Relaxed point defects in YTa3N6 (P21/m)

Each is one defect in a periodic cell, named by the atoms that it adds and removes. Nearby atoms may have rearranged, and its site needn't be the most stable one. Unless it was free, the lattice is the bulk crystal's, which may come from another functional.

One interstitial Cu atom (CuN48Ta24Y8, charge +1), loosely relaxed in r2SCAN:
81
Lattice="-5.8451 0 -8.4467 8.5313 -6.3016 0.0018 -8.5313 -6.3016 -0.0018" pbc="T T T"
Ta -8.565 -8.646 -8.415
Ta -8.567 -5.482 -8.416
Ta -0.073 -5.489 -8.365
Ta -8.614 -2.333 -8.373
N -7.187 -10.249 -8.02
N -7.177 -7.094 -8.014
N 1.325 -7.094 -8.022
N -7.18 -3.941 -8.022
N -10.564 -8.68 -7.704
N -2.078 -8.654 -7.658
N -10.567 -5.497 -7.703
N -2.075 -5.524 -7.661
Y -5.782 -11.783 -6.825
Y -5.749 -8.654 -6.788
Y -5.749 -5.508 -6.793
Y -5.797 -2.373 -6.835
N -3.8 -0.765 -6.525
N -3.831 -10.25 -6.438
N -3.861 -7.076 -6.437
N -3.833 -3.906 -6.443
N -8.649 -8.659 -6.191
N -0.111 -8.651 -6.187
N -8.657 -5.489 -6.186
N -0.125 -5.495 -6.184
Ta -11.046 -5.478 -5.782
Ta -2.522 -2.417 -5.784
Ta -2.609 -8.664 -5.719
Ta -2.609 -5.538 -5.723
N -6.282 -10.206 -4.977
N -6.279 -7.055 -4.99
Ta -8.364 -7.035 -4.972
Ta 0.158 -7.033 -4.966
N 2.172 -7.013 -5.035
Ta -8.35 -3.888 -4.973
N -6.282 -3.891 -4.962
Ta 0.183 -3.877 -4.972
Cu 4.045 -7.134 -4.742
N -10.374 -7.086 -4.587
N -1.838 -10.228 -4.537
N -1.862 -7.082 -4.538
N -1.834 -3.931 -4.543
N -3.975 -8.677 -3.853
N -3.971 -5.501 -3.846
N 4.544 -5.505 -3.732
N -3.996 -2.395 -3.714
Ta -6.052 -8.741 -3.513
N 0.409 -8.693 -3.481
Ta -6.038 -5.61 -3.518
N -8.088 -5.548 -3.502
N 0.406 -5.516 -3.478
N 0.442 -2.364 -3.498
Ta 2.426 -8.797 -3.406
Ta 2.413 -5.552 -3.395
Ta -3.129 -10.234 -2.832
Ta -3.134 -7.083 -2.779
Ta -3.103 -3.928 -2.824
Ta -2.887 -0.776 -2.677
N -5.921 -7.101 -2.246
N 2.43 -7.108 -2.206
N -6.023 -3.998 -2.211
N 2.535 -3.923 -2.223
N -1.907 -8.665 -1.97
N -1.903 -5.529 -1.97
N -1.828 -2.344 -1.953
N -1.827 -11.842 -1.95
Y -0.054 -10.246 -1.646
Y -8.477 -7.082 -1.629
Y -0.067 -7.089 -1.648
Y -0.048 -3.926 -1.644
N -3.772 -10.27 -0.913
N -3.774 -7.089 -0.882
N 4.709 -7.092 -0.917
N -3.773 -3.914 -0.912
N 1.289 -8.675 -0.328
N -7.228 -5.517 -0.342
N 1.293 -5.486 -0.335
N 1.307 -2.35 -0.348
Ta 2.738 -10.25 -0.115
Ta -5.764 -7.108 -0.122
Ta 2.716 -7.109 -0.124
Ta 2.745 -3.97 -0.113

One interstitial Cu atom (CuN48Ta24Y8, charge +3), loosely relaxed in r2SCAN:
81
Lattice="-5.8451 0 -8.4467 8.5313 -6.3016 0.0018 -8.5313 -6.3016 -0.0018" pbc="T T T"
Ta -8.495 -8.676 -8.428
Ta -8.482 -5.457 -8.421
Ta -0.108 -5.491 -8.394
Ta -8.634 -2.334 -8.391
N -7.088 -7.095 -8.154
N -7.165 -10.26 -8.098
N 1.32 -7.097 -8.059
N -7.16 -3.921 -8.1
N -2.081 -8.659 -7.611
N -2.079 -5.503 -7.618
N -10.532 -8.574 -7.472
N -10.518 -5.577 -7.478
Y -5.776 -8.638 -6.786
Y -5.781 -5.531 -6.767
Y 2.637 -5.498 -6.813
Y -5.875 -2.371 -6.816
Cu -9.586 -7.078 -6.681
N -3.903 -7.065 -6.471
N -3.964 -3.922 -6.454
N -3.945 -10.23 -6.437
N -4.031 -0.763 -6.412
N -8.36 -8.56 -6.254
N -0.02 -8.676 -6.218
N -8.345 -5.609 -6.23
N 0.002 -5.49 -6.227
Ta -2.641 -8.697 -5.674
Ta -2.669 -5.558 -5.69
Ta -2.99 -11.83 -5.602
Ta -2.947 -2.436 -5.572
N -6.31 -10.187 -4.98
Ta 0.175 -7.053 -4.99
N 2.217 -7.061 -4.957
Ta -8.368 -3.911 -5.001
N -6.305 -3.916 -4.967
Ta 0.177 -3.902 -5.025
N -6.214 -7.055 -4.912
Ta -8.216 -7.053 -4.657
N -1.862 -10.272 -4.599
N -10.375 -7.079 -4.626
N -1.865 -7.085 -4.594
N -1.863 -3.889 -4.629
N -3.964 -8.68 -3.877
N -3.967 -5.497 -3.874
N 4.511 -5.531 -3.794
N -4.019 -2.348 -3.811
Ta -5.986 -8.762 -3.491
N 0.398 -8.703 -3.519
Ta 2.445 -8.734 -3.496
Ta 2.438 -5.613 -3.462
N 0.4 -5.494 -3.53
Ta -5.966 -5.562 -3.441
N -8.074 -5.528 -3.414
N 0.45 -2.352 -3.447
Ta -3.138 -10.204 -2.766
Ta -3.182 -7.072 -2.769
Ta 5.533 -7.06 -2.784
Ta -3.146 -3.924 -2.737
N -5.827 -7.108 -2.227
N 2.464 -7.109 -2.207
N 2.61 -3.962 -2.237
N -5.914 -3.928 -2.23
N -1.912 -11.82 -1.988
N -1.91 -8.686 -2.023
N -1.919 -5.498 -2.027
N -1.916 -2.371 -1.998
Y -0.04 -10.236 -1.677
Y -0.041 -7.082 -1.7
Y -0.045 -3.941 -1.692
Y -0.035 -0.774 -1.544
N -3.812 -10.214 -0.859
N -3.757 -7.09 -0.882
N 4.714 -7.089 -0.914
N -3.808 -3.957 -0.849
N 1.329 -8.721 -0.352
N -7.178 -5.523 -0.352
N 1.329 -5.449 -0.364
N 1.355 -2.332 -0.358
Ta 2.709 -10.237 -0.073
Ta -5.781 -7.104 -0.129
Ta 2.75 -7.108 -0.099
Ta 2.695 -3.973 -0.096

One interstitial Cu atom (CuN48Ta24Y8, charge -1), loosely relaxed in r2SCAN:
81
Lattice="-5.8451 0 -8.4467 8.5313 -6.3016 0.0018 -8.5313 -6.3016 -0.0018" pbc="T T T"
Ta -8.536 -8.676 -8.376
Ta -8.529 -5.486 -8.369
Ta -0.062 -5.515 -8.369
Ta -8.598 -2.346 -8.369
N -7.144 -7.094 -8.166
N -7.167 -10.246 -8.144
N 1.34 -7.089 -8.112
N -7.17 -3.939 -8.137
N -2.047 -8.668 -7.562
N -2.04 -5.513 -7.569
N -10.576 -5.497 -7.53
N -2.058 -2.364 -7.538
Y -5.829 -8.66 -6.783
Y -5.829 -5.529 -6.77
Y 2.631 -5.516 -6.801
Y -5.891 -2.37 -6.805
Cu -9.742 -7.089 -6.628
N -4.012 -10.206 -6.43
N -3.964 -7.081 -6.437
N -4.006 -3.965 -6.434
N -4.053 -0.778 -6.423
N 0.185 -8.668 -6.277
N -8.274 -8.642 -6.28
N -8.259 -5.547 -6.255
N 0.182 -5.482 -6.268
Ta -2.748 -8.674 -5.697
Ta -2.748 -5.538 -5.707
Ta -2.988 -11.797 -5.609
Ta -2.965 -2.417 -5.589
Ta 0.193 -7.026 -4.97
Ta -8.333 -3.89 -5.019
Ta 0.199 -3.864 -5.014
N -6.269 -10.213 -4.918
N -6.207 -7.066 -4.907
N 2.254 -7.078 -4.926
N -6.27 -3.928 -4.92
Ta -8.188 -7.026 -4.761
N -1.856 -10.26 -4.675
N -10.39 -7.094 -4.683
N -1.857 -7.093 -4.673
N -1.86 -3.92 -4.678
N -3.971 -8.663 -3.79
N -3.967 -5.505 -3.793
N 4.522 -5.507 -3.776
N -4.007 -2.363 -3.782
Ta -6.007 -8.764 -3.459
N 0.4 -8.684 -3.537
Ta 2.443 -8.705 -3.488
Ta 2.449 -5.591 -3.471
N -8.088 -5.531 -3.467
N 0.406 -5.532 -3.528
N 0.438 -2.358 -3.492
Ta -5.979 -5.523 -3.424
Ta -3.076 -7.07 -2.751
Ta 5.521 -7.058 -2.763
Ta -3.034 -10.196 -2.748
Ta -3.024 -3.93 -2.733
N -6.029 -7.098 -2.188
N 2.443 -7.101 -2.174
N 2.477 -3.957 -2.168
N -6.061 -3.935 -2.171
N -1.855 -11.828 -2.016
N -1.854 -8.678 -2.031
N -1.854 -5.504 -2.03
N -1.856 -2.364 -2.019
Y 0.011 -10.229 -1.667
Y -0.004 -7.088 -1.672
Y 0.017 -3.936 -1.665
Y -8.541 -7.084 -1.601
N -3.809 -10.24 -0.912
N -3.808 -7.09 -0.931
N 4.71 -7.092 -0.931
N -3.815 -3.94 -0.913
N 1.321 -8.667 -0.319
N -7.226 -5.515 -0.32
N 1.318 -5.505 -0.321
N 1.307 -2.357 -0.323
Ta 2.725 -10.254 -0.084
Ta -5.828 -7.099 -0.127
Ta 2.708 -7.099 -0.108
Ta 2.729 -3.947 -0.085

One interstitial Cu atom (CuN48Ta24Y8, charge +2, atomic moments summing to 0.9 μB), loosely relaxed in r2SCAN:
81
Lattice="-5.8451 0 -8.4467 8.5313 -6.3016 0.0018 -8.5313 -6.3016 -0.0018" pbc="T T T"
Ta -8.507 -8.666 -8.41
Ta -8.498 -5.464 -8.399
Ta -0.103 -5.49 -8.39
Ta -8.632 -2.33 -8.388
N -7.105 -7.096 -8.152
N -7.169 -10.266 -8.109
N 1.327 -7.098 -8.07
N -7.164 -3.919 -8.108
N -2.078 -8.66 -7.608
N -2.072 -5.506 -7.609
N -10.559 -8.615 -7.506
N -10.542 -5.537 -7.503
Y -5.781 -8.644 -6.784
Y -5.791 -5.522 -6.765
Y 2.632 -5.5 -6.811
Y -5.877 -2.37 -6.814
Cu -9.639 -7.077 -6.663
N -3.911 -7.067 -6.462
N -3.972 -3.932 -6.451
N -3.956 -10.221 -6.436
N -4.031 -0.763 -6.425
N -8.331 -8.584 -6.252
N 0.005 -8.669 -6.223
N -8.314 -5.583 -6.228
N 0.032 -5.487 -6.229
Ta -2.649 -8.689 -5.679
Ta -2.679 -5.558 -5.694
Ta -2.989 -11.822 -5.606
Ta -2.939 -2.44 -5.579
N -6.296 -10.196 -4.964
N 2.224 -7.059 -4.956
Ta 0.18 -7.04 -4.977
Ta -8.355 -3.911 -5.014
N -6.296 -3.904 -4.959
Ta 0.188 -3.874 -5.036
N -6.205 -7.051 -4.913
Ta -8.202 -7.042 -4.692
N -1.858 -10.271 -4.617
N -10.376 -7.08 -4.649
N -1.866 -7.085 -4.603
N -1.859 -3.892 -4.641
N -3.963 -8.679 -3.862
N -3.968 -5.498 -3.86
N 4.515 -5.527 -3.795
N -4.014 -2.353 -3.811
Ta -5.989 -8.773 -3.489
N 0.401 -8.694 -3.515
Ta 2.441 -8.74 -3.489
Ta 2.437 -5.616 -3.456
N 0.404 -5.511 -3.519
N 0.448 -2.353 -3.462
Ta -5.969 -5.569 -3.428
N -8.074 -5.529 -3.424
Ta -3.121 -10.202 -2.764
Ta -3.169 -7.068 -2.759
Ta 5.524 -7.059 -2.78
Ta -3.129 -3.924 -2.737
N -5.852 -7.11 -2.219
N 2.471 -7.108 -2.206
N 2.593 -3.958 -2.223
N -5.93 -3.932 -2.217
N -1.903 -11.826 -1.998
N -1.908 -8.684 -2.02
N -1.915 -5.503 -2.023
N -1.908 -2.37 -2.007
Y -0.028 -10.231 -1.673
Y -0.039 -7.085 -1.69
Y -0.033 -3.939 -1.687
Y -0.03 -0.779 -1.562
N -3.805 -10.226 -0.869
N -3.771 -7.093 -0.88
N 4.712 -7.093 -0.917
N -3.802 -3.952 -0.859
N -7.198 -5.521 -0.354
N 1.323 -5.465 -0.356
N 1.335 -2.337 -0.359
N 1.324 -8.7 -0.346
Ta 2.724 -10.263 -0.063
Ta -5.791 -7.112 -0.118
Ta 2.728 -7.113 -0.101
Ta 2.711 -3.966 -0.083
